Relaxed structures from a DFT study of an adlayer of atomic C on Si/Ti-terminated C54-TiSi2(131) (axes a < b < c)

They can include metastable forms and reference structures, such as a clean host or a free molecule. Learned potentials proposed many of the starting structures, and made any amorphous part.

A slab (C8Si48Ti24), relaxed in rev-vdW-DF2 with the first 36 atoms held:
80
Lattice="11.2998 0 0 -0.3276 9.7828 0 0 0 22.5" pbc="T T F"
Ti 2.534 0.134 6.02
Si -0.004 1.211 6
Si 8.731 2.317 6.04
Ti 6.192 3.394 6.02
Si 3.653 4.472 6
Si 1.088 5.578 6.04
Ti 9.849 6.655 6.02
Si 7.311 7.733 6
Si 4.746 8.839 6.04
Si 6.667 0.95 6.576
Si 4.103 2.057 6.615
Ti 1.564 3.134 6.596
Si 10.325 4.211 6.576
Si 7.76 5.317 6.615
Ti 5.221 6.395 6.596
Si 2.682 7.472 6.576
Si 0.117 8.578 6.615
Ti 8.879 9.656 6.596
Si 4.083 0.167 8.302
Si 1.518 1.274 8.342
Ti 10.279 2.351 8.322
Si 7.74 3.428 8.302
Si 5.175 4.535 8.342
Ti 2.636 5.612 8.322
Si 0.098 6.689 8.302
Si 8.832 7.796 8.342
Ti 6.294 8.873 8.322
Si 8.189 1.013 8.918
Ti 5.651 2.09 8.898
Si 3.112 3.168 8.878
Si 0.547 4.274 8.918
Ti 9.308 5.351 8.898
Si 6.769 6.428 8.878
Si 4.204 7.535 8.918
Ti 1.666 8.612 8.898
Si 10.427 9.69 8.878
Si 5.638 0.19 10.609
Ti 3.029 1.313 10.648
Si 0.457 2.422 10.554
Si 4.16 5.65 10.644
Ti 10.421 7.805 10.556
Si 7.845 8.919 10.628
Si 9.206 3.522 10.68
Ti 6.67 4.593 10.682
Si 1.611 6.771 10.666
Si 7.217 2.078 11.145
Si 0.935 0.035 11.23
Si 4.605 3.216 11.193
Si 10.888 5.383 11.184
Si 8.308 6.523 11.173
Si 3.248 8.681 11.165
Ti 9.742 1.063 11.262
Ti 2.071 4.327 11.312
Ti 5.735 7.543 11.309
Si 8.1 4.645 12.742
Si 0.643 7.809 12.764
Si 9.695 8.863 12.777
Si 1.581 2.281 12.893
Ti 10.554 3.437 12.912
Si 4.235 1.556 12.96
Ti 3.147 6.926 12.978
Ti 7.607 0.263 13.07
Si 5.683 5.652 13.24
C 9.395 1.707 13.418
C 2.555 5.005 13.419
Ti 6.18 3.034 13.506
Ti 9.754 6.438 13.531
Si 0.822 5.456 13.587
Ti 2.136 9.744 13.729
Si 11.096 0.929 13.787
C 5.811 0.985 13.787
C 8.398 8.164 13.794
Si 4.988 9.018 14.065
C 2.902 2.038 14.236
C 9.319 4.62 14.202
Si 3.505 3.757 14.311
Si 6.79 7.526 14.254
C 3.351 8.356 14.382
Si 8.498 2.955 14.501
C 5.168 4.389 14.485

A slab (C8Si48Ti24), relaxed in rev-vdW-DF2 with the first 36 atoms held:
80
Lattice="11.2998 0 0 -0.3276 9.7828 0 0 0 22.5" pbc="T T F"
Ti 2.534 0.134 6.02
Si -0.004 1.211 6
Si 8.731 2.317 6.04
Ti 6.192 3.394 6.02
Si 3.653 4.472 6
Si 1.088 5.578 6.04
Ti 9.849 6.655 6.02
Si 7.311 7.733 6
Si 4.746 8.839 6.04
Si 6.667 0.95 6.576
Si 4.103 2.057 6.615
Ti 1.564 3.134 6.596
Si 10.325 4.211 6.576
Si 7.76 5.317 6.615
Ti 5.221 6.395 6.596
Si 2.682 7.472 6.576
Si 0.117 8.578 6.615
Ti 8.879 9.656 6.596
Si 4.083 0.167 8.302
Si 1.518 1.274 8.342
Ti 10.279 2.351 8.322
Si 7.74 3.428 8.302
Si 5.175 4.535 8.342
Ti 2.636 5.612 8.322
Si 0.098 6.689 8.302
Si 8.832 7.796 8.342
Ti 6.294 8.873 8.322
Si 8.189 1.013 8.918
Ti 5.651 2.09 8.898
Si 3.112 3.168 8.878
Si 0.547 4.274 8.918
Ti 9.308 5.351 8.898
Si 6.769 6.428 8.878
Si 4.204 7.535 8.918
Ti 1.666 8.612 8.898
Si 10.427 9.69 8.878
Si 0.498 2.392 10.516
Si 5.661 0.228 10.635
Si 9.274 3.49 10.617
Ti 6.664 4.529 10.631
Si 4.203 5.616 10.606
Ti 10.374 7.818 10.615
Si 7.843 8.919 10.637
Ti 3.032 1.317 10.659
Si 1.622 6.767 10.656
Si 8.242 6.472 11.148
Si 3.24 8.682 11.117
Ti 9.76 1.069 11.24
Si 10.877 5.42 11.152
Si 0.612 9.77 11.197
Si 7.289 2.099 11.251
Si 4.644 3.158 11.296
Ti 2.12 4.303 11.295
Ti 5.705 7.571 11.259
Si 1.661 2.252 12.843
Ti 10.854 3.61 12.81
Si 0.604 7.68 12.808
Si 4.256 1.37 13.011
Si 7.681 4.865 12.953
Ti 3.173 6.966 12.958
Si 9.785 8.954 12.961
Ti 7.599 0.203 13.093
Si 7.209 7.156 13.401
C 3.028 4.921 13.453
Ti 9.703 6.318 13.526
Si 1.146 5.363 13.569
C 5.385 7.206 13.553
Ti 6.195 2.797 13.674
Si 5.056 5.357 13.709
Ti 1.973 9.68 13.72
Si 10.975 1.221 13.799
Si 8.866 2.421 13.848
C 9.213 4.28 13.82
C 5.763 0.631 13.856
C 8.407 8.339 13.973
C 2.856 1.86 14.254
Si 4.688 8.786 14.295
Si 3.561 3.488 14.533
C 2.992 8.288 14.549
C 5.244 4.023 14.926

A slab (C10Si48Ti24), relaxed in rev-vdW-DF2 with the first 36 atoms held:
82
Lattice="11.2998 0 0 -0.3276 9.7828 0 0 0 22.5" pbc="T T F"
Ti 2.534 0.134 6.02
Si -0.004 1.211 6
Si 8.731 2.317 6.04
Ti 6.192 3.394 6.02
Si 3.653 4.472 6
Si 1.088 5.578 6.04
Ti 9.849 6.655 6.02
Si 7.311 7.733 6
Si 4.746 8.839 6.04
Si 6.667 0.95 6.576
Si 4.103 2.057 6.615
Ti 1.564 3.134 6.596
Si 10.325 4.211 6.576
Si 7.76 5.317 6.615
Ti 5.221 6.395 6.596
Si 2.682 7.472 6.576
Si 0.117 8.578 6.615
Ti 8.879 9.656 6.596
Si 4.083 0.167 8.302
Si 1.518 1.274 8.342
Ti 10.279 2.351 8.322
Si 7.74 3.428 8.302
Si 5.175 4.535 8.342
Ti 2.636 5.612 8.322
Si 0.098 6.689 8.302
Si 8.832 7.796 8.342
Ti 6.294 8.873 8.322
Si 8.189 1.013 8.918
Ti 5.651 2.09 8.898
Si 3.112 3.168 8.878
Si 0.547 4.274 8.918
Ti 9.308 5.351 8.898
Si 6.769 6.428 8.878
Si 4.204 7.535 8.918
Ti 1.666 8.612 8.898
Si 10.427 9.69 8.878
Si 0.501 2.407 10.539
Si 5.576 0.184 10.553
Ti 3.069 1.307 10.623
Si 9.228 3.494 10.606
Si 7.826 8.93 10.637
Ti 6.68 4.57 10.68
Si 4.141 5.653 10.707
Ti 10.37 7.864 10.684
Si 1.568 6.81 10.757
Ti 9.749 1.047 11.098
Si 7.231 2.06 11.135
Si 4.612 3.215 11.147
Si 8.247 6.553 11.071
Ti 5.737 7.562 11.223
Si 3.194 8.659 11.211
Si 0.675 9.774 11.191
Si 10.822 5.393 11.329
Ti 2.055 4.376 11.443
Si 1.611 2.258 12.784
Si 8.102 4.787 12.813
Si 4.354 1.56 12.917
Ti 10.439 3.228 12.951
Ti 3.282 6.877 13.025
Ti 7.771 0.154 13.127
C 9.701 1.114 13.14
Si 5.539 5.363 13.085
Si 10.044 9.063 13.077
Si 7.255 7.232 13.3
C 5.417 7.256 13.498
Ti 2.138 9.746 13.501
Ti 6.537 2.827 13.648
C 2.43 5.048 13.597
Ti 9.705 6.613 13.611
C 5.89 0.802 13.737
Si 4.679 8.967 13.742
C 8.577 3.459 13.937
Si 0.654 4.895 14.049
C 8.521 8.316 13.961
C 2.958 1.961 14.137
Si 3.468 3.715 14.258
C 0.201 9.4 14.348
Si -0.028 1.335 14.413
C 5.206 4.109 14.361
Si 0.957 7.734 14.509
Si 8.954 1.91 14.857
C -0.067 6.341 14.862

A slab (C10Si48Ti24), relaxed in rev-vdW-DF2 with the first 36 atoms held:
82
Lattice="11.2998 0 0 -0.3276 9.7828 0 0 0 22.5" pbc="T T F"
Ti 2.534 0.134 6.02
Si -0.004 1.211 6
Si 8.731 2.317 6.04
Ti 6.192 3.394 6.02
Si 3.653 4.472 6
Si 1.088 5.578 6.04
Ti 9.849 6.655 6.02
Si 7.311 7.733 6
Si 4.746 8.839 6.04
Si 6.667 0.95 6.576
Si 4.103 2.057 6.615
Ti 1.564 3.134 6.596
Si 10.325 4.211 6.576
Si 7.76 5.317 6.615
Ti 5.221 6.395 6.596
Si 2.682 7.472 6.576
Si 0.117 8.578 6.615
Ti 8.879 9.656 6.596
Si 4.083 0.167 8.302
Si 1.518 1.274 8.342
Ti 10.279 2.351 8.322
Si 7.74 3.428 8.302
Si 5.175 4.535 8.342
Ti 2.636 5.612 8.322
Si 0.098 6.689 8.302
Si 8.832 7.796 8.342
Ti 6.294 8.873 8.322
Si 8.189 1.013 8.918
Ti 5.651 2.09 8.898
Si 3.112 3.168 8.878
Si 0.547 4.274 8.918
Ti 9.308 5.351 8.898
Si 6.769 6.428 8.878
Si 4.204 7.535 8.918
Ti 1.666 8.612 8.898
Si 10.427 9.69 8.878
Si 5.568 0.149 10.54
Si 0.518 2.408 10.645
Si 9.219 3.478 10.564
Si 4.163 5.672 10.621
Si 7.834 8.895 10.6
Ti 3.045 1.338 10.664
Ti 6.704 4.544 10.659
Ti 10.388 7.87 10.684
Si 1.566 6.815 10.76
Ti 9.747 1.026 11.112
Si 7.244 2.037 11.115
Si 4.615 3.261 11.136
Si 8.276 6.532 11.073
Ti 2.093 4.396 11.247
Si 0.679 9.781 11.211
Si 10.813 5.361 11.303
Si 3.173 8.665 11.26
Ti 5.732 7.519 11.365
Si 8.128 4.807 12.838
Si 4.369 1.591 12.854
Ti 10.212 3.192 12.927
Ti 3.177 6.787 12.949
Ti 7.67 0.063 13.068
Si 1.796 2.691 13.095
Si 5.642 5.487 13.095
Si 10.11 9.126 13.107
C 9.686 1.135 13.17
Si 7.31 7.222 13.335
C 2.446 4.692 13.427
Si 4.809 8.896 13.446
Ti 2.525 0.045 13.543
Ti 9.806 6.611 13.542
C 5.891 0.857 13.569
Ti 6.486 2.928 13.567
C 8.622 8.279 13.943
C 8.494 3.485 14.029
C 3.141 1.951 14.237
Si 0.77 4.808 14.222
C 0.418 3.001 14.339
C 0.253 9.563 14.336
Si 3.707 3.702 14.384
Si 0.955 7.807 14.416
C 5.356 4.327 14.501
Si 8.735 1.805 14.75
Si 11.03 1.369 14.845
C 0.054 6.322 14.838

A slab (C10Si48Ti24), relaxed in rev-vdW-DF2 with the first 36 atoms held:
82
Lattice="11.2998 0 0 -0.3276 9.7828 0 0 0 22.5" pbc="T T F"
Ti 2.534 0.134 6.02
Si -0.004 1.211 6
Si 8.731 2.317 6.04
Ti 6.192 3.394 6.02
Si 3.653 4.472 6
Si 1.088 5.578 6.04
Ti 9.849 6.655 6.02
Si 7.311 7.733 6
Si 4.746 8.839 6.04
Si 6.667 0.95 6.576
Si 4.103 2.057 6.615
Ti 1.564 3.134 6.596
Si 10.325 4.211 6.576
Si 7.76 5.317 6.615
Ti 5.221 6.395 6.596
Si 2.682 7.472 6.576
Si 0.117 8.578 6.615
Ti 8.879 9.656 6.596
Si 4.083 0.167 8.302
Si 1.518 1.274 8.342
Ti 10.279 2.351 8.322
Si 7.74 3.428 8.302
Si 5.175 4.535 8.342
Ti 2.636 5.612 8.322
Si 0.098 6.689 8.302
Si 8.832 7.796 8.342
Ti 6.294 8.873 8.322
Si 8.189 1.013 8.918
Ti 5.651 2.09 8.898
Si 3.112 3.168 8.878
Si 0.547 4.274 8.918
Ti 9.308 5.351 8.898
Si 6.769 6.428 8.878
Si 4.204 7.535 8.918
Ti 1.666 8.612 8.898
Si 10.427 9.69 8.878
Si 9.202 3.493 10.55
Si 5.587 0.198 10.631
Si 0.508 2.415 10.622
Si 4.187 5.612 10.57
Si 7.811 8.953 10.641
Ti 3.057 1.352 10.75
Ti 6.696 4.576 10.659
Si 1.568 6.79 10.743
Ti 10.411 7.88 10.722
Si 8.273 6.596 11.045
Ti 9.713 1.072 11.079
Si 7.222 2.074 11.134
Si 4.682 3.196 11.224
Ti 2.118 4.343 11.243
Si 10.803 5.353 11.247
Ti 5.718 7.529 11.243
Si 3.229 8.627 11.168
Si 0.982 0.031 11.309
Si 8.181 4.906 12.75
Ti 10.269 3.245 12.894
Ti 7.433 0.208 13.042
Si 4.869 1.346 13.009
Si 5.656 5.605 13.04
Ti 3.15 6.752 12.967
Si 9.928 9.249 12.994
C 9.611 1.264 13.124
Si 2.072 2.561 13.096
Si 0.716 7.777 13.228
C 2.633 4.519 13.344
Si 7.191 7.394 13.366
Ti 6.572 3.216 13.491
Ti 9.734 6.668 13.533
Si 4.934 8.699 13.548
Ti 2.706 0.015 13.694
C 8.559 8.404 13.884
C 0.301 9.601 13.874
C 8.616 3.676 14.022
Si 0.966 4.739 14.086
C 0.57 2.926 14.194
C 3.464 1.886 14.277
C 0.265 6.35 14.323
C 3.381 8.186 14.336
Si 3.901 3.667 14.396
C 5.444 4.503 14.506
Si 11.036 1.341 14.702
Si 8.672 1.94 14.674

A slab (C10Si48Ti24), relaxed in rev-vdW-DF2 with the first 36 atoms held:
82
Lattice="11.2998 0 0 -0.3276 9.7828 0 0 0 22.5" pbc="T T F"
Ti 2.534 0.134 6.02
Si -0.004 1.211 6
Si 8.731 2.317 6.04
Ti 6.192 3.394 6.02
Si 3.653 4.472 6
Si 1.088 5.578 6.04
Ti 9.849 6.655 6.02
Si 7.311 7.733 6
Si 4.746 8.839 6.04
Si 6.667 0.95 6.576
Si 4.103 2.057 6.615
Ti 1.564 3.134 6.596
Si 10.325 4.211 6.576
Si 7.76 5.317 6.615
Ti 5.221 6.395 6.596
Si 2.682 7.472 6.576
Si 0.117 8.578 6.615
Ti 8.879 9.656 6.596
Si 4.083 0.167 8.302
Si 1.518 1.274 8.342
Ti 10.279 2.351 8.322
Si 7.74 3.428 8.302
Si 5.175 4.535 8.342
Ti 2.636 5.612 8.322
Si 0.098 6.689 8.302
Si 8.832 7.796 8.342
Ti 6.294 8.873 8.322
Si 8.189 1.013 8.918
Ti 5.651 2.09 8.898
Si 3.112 3.168 8.878
Si 0.547 4.274 8.918
Ti 9.308 5.351 8.898
Si 6.769 6.428 8.878
Si 4.204 7.535 8.918
Ti 1.666 8.612 8.898
Si 10.427 9.69 8.878
Si 5.541 0.234 10.633
Ti 3.054 1.315 10.579
Si 9.244 3.473 10.631
Ti 10.346 7.808 10.596
Si 7.777 8.918 10.585
Ti 6.759 4.566 10.673
Si 4.12 5.707 10.706
Si 1.631 6.73 10.708
Si 0.528 2.462 10.805
Si 8.234 6.516 10.933
Si 4.63 3.25 11.041
Si 0.951 0.049 11.078
Ti 9.708 0.997 11.18
Si 7.195 2.095 11.155
Si 10.861 5.34 11.197
Si 3.174 8.703 11.281
Ti 5.752 7.615 11.354
Ti 2.111 4.314 11.617
Si 5.625 5.455 12.766
Si 0.105 8.348 12.78
Si 8.919 8.255 12.814
Ti 6.981 0.159 12.929
Si 3.933 1.934 12.942
Si 8.265 5.044 12.934
Ti 10.544 3.544 13.064
Si 8.642 1.944 13.242
Ti 3.534 7.141 13.326
Si 10.858 0.699 13.476
C 5.567 8.26 13.513
Ti 2.166 0.011 13.647
C 9.066 0.167 13.595
Ti 6.441 3.157 13.563
C 3.11 3.458 13.563
Ti 10.508 6.249 13.658
C 5.516 1.366 13.863
C 8.5 6.759 13.899
C 1.364 7.67 13.915
C 8.495 3.56 14.003
Si 4.384 9.53 14.172
C 0.843 1.581 14.305
Si 1.515 3.203 14.292
C 0.545 4.738 14.284
Si 6.672 6.931 14.268
Si 4.259 4.589 14.453
Si 1.659 6.119 14.806
C 3.421 6.076 15.046

A slab (C11Si48Ti24), relaxed in rev-vdW-DF2 with the first 36 atoms held:
83
Lattice="11.2998 0 0 -0.3276 9.7828 0 0 0 22.5" pbc="T T F"
Ti 2.534 0.134 6.02
Si -0.004 1.211 6
Si 8.731 2.317 6.04
Ti 6.192 3.394 6.02
Si 3.653 4.472 6
Si 1.088 5.578 6.04
Ti 9.849 6.655 6.02
Si 7.311 7.733 6
Si 4.746 8.839 6.04
Si 6.667 0.95 6.576
Si 4.103 2.057 6.615
Ti 1.564 3.134 6.596
Si 10.325 4.211 6.576
Si 7.76 5.317 6.615
Ti 5.221 6.395 6.596
Si 2.682 7.472 6.576
Si 0.117 8.578 6.615
Ti 8.879 9.656 6.596
Si 4.083 0.167 8.302
Si 1.518 1.274 8.342
Ti 10.279 2.351 8.322
Si 7.74 3.428 8.302
Si 5.175 4.535 8.342
Ti 2.636 5.612 8.322
Si 0.098 6.689 8.302
Si 8.832 7.796 8.342
Ti 6.294 8.873 8.322
Si 8.189 1.013 8.918
Ti 5.651 2.09 8.898
Si 3.112 3.168 8.878
Si 0.547 4.274 8.918
Ti 9.308 5.351 8.898
Si 6.769 6.428 8.878
Si 4.204 7.535 8.918
Ti 1.666 8.612 8.898
Si 10.427 9.69 8.878
Si 0.558 2.36 10.448
Si 5.58 0.172 10.553
Ti 3.094 1.285 10.608
Si 9.212 3.49 10.563
Ti 6.711 4.529 10.61
Si 4.164 5.626 10.735
Ti 10.328 7.885 10.69
Si 7.795 8.937 10.686
Si 1.565 6.825 10.774
Ti 9.764 1.063 11.075
Si 7.22 2.047 11.166
Si 8.188 6.495 11.167
Si 0.701 9.729 11.184
Si 4.64 3.219 11.257
Si 10.839 5.478 11.308
Ti 5.683 7.564 11.285
Si 3.202 8.63 11.298
Ti 2.034 4.377 11.425
Ti 10.744 3.288 12.614
Si 1.773 2.21 12.654
Si 8.219 4.457 12.825
Si 4.362 1.467 12.925
Ti 3.169 6.724 13.068
Si 10.007 9.11 13.052
Ti 7.852 0.351 13.176
C 9.783 1.401 13.152
Si 7.199 7.389 13.294
Ti 2.096 9.73 13.551
Ti 6.348 2.829 13.733
C 5.334 7.214 13.677
C 5.885 0.719 13.774
C 2.185 4.936 13.796
Ti 9.518 6.556 13.763
C 8.492 8.481 13.915
Si 4.587 8.921 13.943
Si 0.065 1.465 14.246
C 2.975 1.908 14.162
C 7.695 5.736 14.223
Si 3.402 3.664 14.343
C 0.133 9.451 14.281
Si 8.991 2.676 14.382
Si 0.803 7.694 14.389
Si 5.914 5.607 14.48
Si 0.489 4.771 14.625
C 5.091 4.081 14.729
C 10.858 3.17 14.867
C 11.073 6.378 15.012

A slab (C11Si48Ti24), relaxed in rev-vdW-DF2 with the first 36 atoms held:
83
Lattice="11.2998 0 0 -0.3276 9.7828 0 0 0 22.5" pbc="T T F"
Ti 2.534 0.134 6.02
Si -0.004 1.211 6
Si 8.731 2.317 6.04
Ti 6.192 3.394 6.02
Si 3.653 4.472 6
Si 1.088 5.578 6.04
Ti 9.849 6.655 6.02
Si 7.311 7.733 6
Si 4.746 8.839 6.04
Si 6.667 0.95 6.576
Si 4.103 2.057 6.615
Ti 1.564 3.134 6.596
Si 10.325 4.211 6.576
Si 7.76 5.317 6.615
Ti 5.221 6.395 6.596
Si 2.682 7.472 6.576
Si 0.117 8.578 6.615
Ti 8.879 9.656 6.596
Si 4.083 0.167 8.302
Si 1.518 1.274 8.342
Ti 10.279 2.351 8.322
Si 7.74 3.428 8.302
Si 5.175 4.535 8.342
Ti 2.636 5.612 8.322
Si 0.098 6.689 8.302
Si 8.832 7.796 8.342
Ti 6.294 8.873 8.322
Si 8.189 1.013 8.918
Ti 5.651 2.09 8.898
Si 3.112 3.168 8.878
Si 0.547 4.274 8.918
Ti 9.308 5.351 8.898
Si 6.769 6.428 8.878
Si 4.204 7.535 8.918
Ti 1.666 8.612 8.898
Si 10.427 9.69 8.878
Si 5.585 0.183 10.541
Si 0.517 2.41 10.636
Si 9.207 3.482 10.56
Si 7.832 8.913 10.617
Ti 3.041 1.328 10.666
Ti 6.671 4.574 10.694
Si 4.185 5.652 10.663
Si 1.575 6.801 10.735
Ti 10.374 7.86 10.704
Ti 9.751 1.036 11.108
Si 7.228 2.062 11.144
Si 4.624 3.213 11.149
Si 8.259 6.528 11.087
Ti 5.732 7.568 11.225
Si 3.198 8.649 11.223
Si 0.67 9.774 11.207
Ti 2.095 4.39 11.269
Si 10.804 5.357 11.313
Si 4.413 1.482 12.858
Ti 10.187 3.201 12.927
Si 8.012 4.826 12.899
Ti 3.304 6.766 12.946
Si 1.802 2.622 13.043
Ti 7.759 0.125 13.086
Si 10.075 9.092 13.09
C 9.696 1.143 13.177
Si 5.521 5.344 13.215
Si 7.271 7.227 13.286
C 2.502 4.677 13.454
C 5.427 7.24 13.499
Ti 2.163 9.757 13.506
Ti 9.731 6.598 13.571
C 5.885 0.692 13.692
Ti 6.506 2.767 13.683
C 8.537 8.312 13.947
Si 4.634 8.891 13.858
C 8.496 3.497 14.045
C 3.116 1.852 14.198
Si 0.802 4.776 14.197
C 0.441 2.971 14.297
Si 0.9 7.745 14.347
C 0.21 9.514 14.331
Si 3.685 3.585 14.42
C 5.349 4.138 14.581
Si 11.045 1.35 14.804
Si 8.775 1.835 14.791
C 0.014 6.263 14.806

A slab (C11Si48Ti24), relaxed in rev-vdW-DF2 with the first 36 atoms held:
83
Lattice="11.2998 0 0 -0.3276 9.7828 0 0 0 22.5" pbc="T T F"
Ti 2.534 0.134 6.02
Si -0.004 1.211 6
Si 8.731 2.317 6.04
Ti 6.192 3.394 6.02
Si 3.653 4.472 6
Si 1.088 5.578 6.04
Ti 9.849 6.655 6.02
Si 7.311 7.733 6
Si 4.746 8.839 6.04
Si 6.667 0.95 6.576
Si 4.103 2.057 6.615
Ti 1.564 3.134 6.596
Si 10.325 4.211 6.576
Si 7.76 5.317 6.615
Ti 5.221 6.395 6.596
Si 2.682 7.472 6.576
Si 0.117 8.578 6.615
Ti 8.879 9.656 6.596
Si 4.083 0.167 8.302
Si 1.518 1.274 8.342
Ti 10.279 2.351 8.322
Si 7.74 3.428 8.302
Si 5.175 4.535 8.342
Ti 2.636 5.612 8.322
Si 0.098 6.689 8.302
Si 8.832 7.796 8.342
Ti 6.294 8.873 8.322
Si 8.189 1.013 8.918
Ti 5.651 2.09 8.898
Si 3.112 3.168 8.878
Si 0.547 4.274 8.918
Ti 9.308 5.351 8.898
Si 6.769 6.428 8.878
Si 4.204 7.535 8.918
Ti 1.666 8.612 8.898
Si 10.427 9.69 8.878
Si 5.581 0.18 10.538
Ti 3.057 1.314 10.63
Si 0.514 2.41 10.611
Si 9.201 3.483 10.562
Si 7.832 8.915 10.624
Ti 6.672 4.574 10.688
Si 4.168 5.654 10.679
Si 1.578 6.796 10.738
Ti 10.376 7.866 10.71
Ti 9.751 1.037 11.115
Si 7.22 2.06 11.134
Si 4.622 3.208 11.144
Si 8.261 6.53 11.087
Si 0.998 0.012 11.218
Ti 5.734 7.564 11.224
Si 3.185 8.659 11.219
Si 10.809 5.361 11.321
Ti 2.088 4.381 11.358
Si 4.401 1.472 12.848
Si 1.7 2.395 12.941
Ti 10.183 3.204 12.925
Si 8.008 4.829 12.901
Ti 3.294 6.824 12.97
Ti 7.762 0.128 13.096
Si 10.07 9.093 13.106
C 9.691 1.145 13.182
Si 5.537 5.347 13.176
Si 7.267 7.231 13.293
C 2.521 4.898 13.502
C 5.426 7.237 13.499
Ti 2.151 9.739 13.518
Ti 9.723 6.598 13.573
C 5.882 0.7 13.696
Ti 6.501 2.761 13.668
Si 4.647 8.898 13.854
C 8.489 3.498 14.047
C 8.527 8.32 13.955
C 3.081 1.87 14.15
Si 0.817 4.78 14.162
C 0.461 2.967 14.263
Si 3.597 3.629 14.308
Si 0.874 7.73 14.379
C 0.194 9.507 14.361
C 5.29 4.112 14.492
Si 11.054 1.363 14.816
Si 8.778 1.843 14.799
C -0.024 6.242 14.806

A slab (C12Si48Ti24), relaxed in rev-vdW-DF2 with the first 36 atoms held:
84
Lattice="11.2998 0 0 -0.3276 9.7828 0 0 0 22.5" pbc="T T F"
Ti 2.534 0.134 6.02
Si -0.004 1.211 6
Si 8.731 2.317 6.04
Ti 6.192 3.394 6.02
Si 3.653 4.472 6
Si 1.088 5.578 6.04
Ti 9.849 6.655 6.02
Si 7.311 7.733 6
Si 4.746 8.839 6.04
Si 6.667 0.95 6.576
Si 4.103 2.057 6.615
Ti 1.564 3.134 6.596
Si 10.325 4.211 6.576
Si 7.76 5.317 6.615
Ti 5.221 6.395 6.596
Si 2.682 7.472 6.576
Si 0.117 8.578 6.615
Ti 8.879 9.656 6.596
Si 4.083 0.167 8.302
Si 1.518 1.274 8.342
Ti 10.279 2.351 8.322
Si 7.74 3.428 8.302
Si 5.175 4.535 8.342
Ti 2.636 5.612 8.322
Si 0.098 6.689 8.302
Si 8.832 7.796 8.342
Ti 6.294 8.873 8.322
Si 8.189 1.013 8.918
Ti 5.651 2.09 8.898
Si 3.112 3.168 8.878
Si 0.547 4.274 8.918
Ti 9.308 5.351 8.898
Si 6.769 6.428 8.878
Si 4.204 7.535 8.918
Ti 1.666 8.612 8.898
Si 10.427 9.69 8.878
Si 5.591 0.179 10.539
Ti 3.061 1.317 10.643
Si 0.519 2.417 10.608
Si 9.228 3.485 10.562
Ti 6.715 4.532 10.587
Si 7.834 8.892 10.593
Si 4.203 5.657 10.653
Ti 10.353 7.843 10.677
Si 1.566 6.801 10.754
Ti 9.773 1.032 11.076
Si 7.233 2.063 11.126
Si 4.639 3.222 11.185
Si 8.204 6.5 11.154
Si 3.195 8.651 11.237
Si 0.67 9.767 11.169
Ti 2.113 4.376 11.34
Ti 5.703 7.581 11.277
Si 10.805 5.366 11.384
Si 4.418 1.446 12.842
Si 1.755 2.395 12.929
Ti 10.221 3.163 12.924
Si 7.96 4.611 12.882
Ti 7.805 0.204 13.019
Ti 3.283 6.758 12.961
Si 10.093 9.09 13.02
C 9.791 1.131 13.132
Si 7.202 7.392 13.29
C 2.599 4.851 13.514
Ti 2.161 9.731 13.512
C 5.888 0.621 13.667
C 5.325 7.152 13.656
Ti 6.422 2.696 13.815
Ti 9.533 6.564 13.779
C 8.559 8.443 13.879
C 8.416 3.201 13.951
Si 4.585 8.871 13.962
Si 0.872 4.753 14.149
C 3.099 1.841 14.167
C 0.5 2.943 14.254
Si 3.664 3.58 14.342
C 7.706 5.864 14.287
C 0.22 9.434 14.309
Si 0.923 7.673 14.365
Si 5.954 5.572 14.531
Si 11.119 1.308 14.764
Si 8.834 1.654 14.816
C -0.006 6.207 14.778
C 5.286 3.99 14.925

A slab (C12Si48Ti24), relaxed in rev-vdW-DF2 with the first 36 atoms held:
84
Lattice="11.2998 0 0 -0.3276 9.7828 0 0 0 22.5" pbc="T T F"
Ti 2.534 0.134 6.02
Si -0.004 1.211 6
Si 8.731 2.317 6.04
Ti 6.192 3.394 6.02
Si 3.653 4.472 6
Si 1.088 5.578 6.04
Ti 9.849 6.655 6.02
Si 7.311 7.733 6
Si 4.746 8.839 6.04
Si 6.667 0.95 6.576
Si 4.103 2.057 6.615
Ti 1.564 3.134 6.596
Si 10.325 4.211 6.576
Si 7.76 5.317 6.615
Ti 5.221 6.395 6.596
Si 2.682 7.472 6.576
Si 0.117 8.578 6.615
Ti 8.879 9.656 6.596
Si 4.083 0.167 8.302
Si 1.518 1.274 8.342
Ti 10.279 2.351 8.322
Si 7.74 3.428 8.302
Si 5.175 4.535 8.342
Ti 2.636 5.612 8.322
Si 0.098 6.689 8.302
Si 8.832 7.796 8.342
Ti 6.294 8.873 8.322
Si 8.189 1.013 8.918
Ti 5.651 2.09 8.898
Si 3.112 3.168 8.878
Si 0.547 4.274 8.918
Ti 9.308 5.351 8.898
Si 6.769 6.428 8.878
Si 4.204 7.535 8.918
Ti 1.666 8.612 8.898
Si 10.427 9.69 8.878
Si 0.539 2.364 10.433
Si 5.552 0.151 10.5
Ti 3.089 1.246 10.525
Si 9.219 3.549 10.685
Ti 6.711 4.534 10.662
Si 4.169 5.628 10.702
Si 1.546 6.812 10.743
Ti 10.319 7.901 10.706
Si 7.786 8.958 10.744
Si 7.256 2.04 11.133
Ti 9.775 1.091 11.151
Si 4.601 3.219 11.207
Si 8.179 6.535 11.184
Si 0.707 9.705 11.175
Ti 2.05 4.365 11.323
Si 10.819 5.492 11.322
Ti 5.676 7.561 11.288
Si 3.179 8.584 11.253
Si 1.877 2.162 12.529
Ti 10.918 3.348 12.687
Si 4.285 1.325 12.751
Ti 3.188 6.668 13.002
Si 8.127 4.308 13.09
Si 10.03 9.164 13.132
C 10.03 1.384 13.217
Si 7.24 7.476 13.31
Ti 7.905 0.619 13.396
C 5.855 0.66 13.537
Ti 2.11 9.632 13.487
Ti 6.03 2.84 13.641
C 2.054 4.842 13.605
C 5.372 7.257 13.594
Ti 9.508 6.592 13.851
Si 4.556 8.901 13.918
C 8.493 8.581 13.996
C 3.018 1.869 14.107
Si 0.432 1.427 14.243
Si 3.321 3.659 14.25
C 7.809 2.765 14.318
C 7.682 5.805 14.253
C 0.209 9.38 14.338
Si 5.887 5.662 14.425
Si 0.863 7.629 14.424
Si 9.516 2.513 14.627
C 4.932 4.231 14.684
Si 0.55 4.779 14.692
C -0.088 3.076 15.023
C -0.208 6.359 15.088
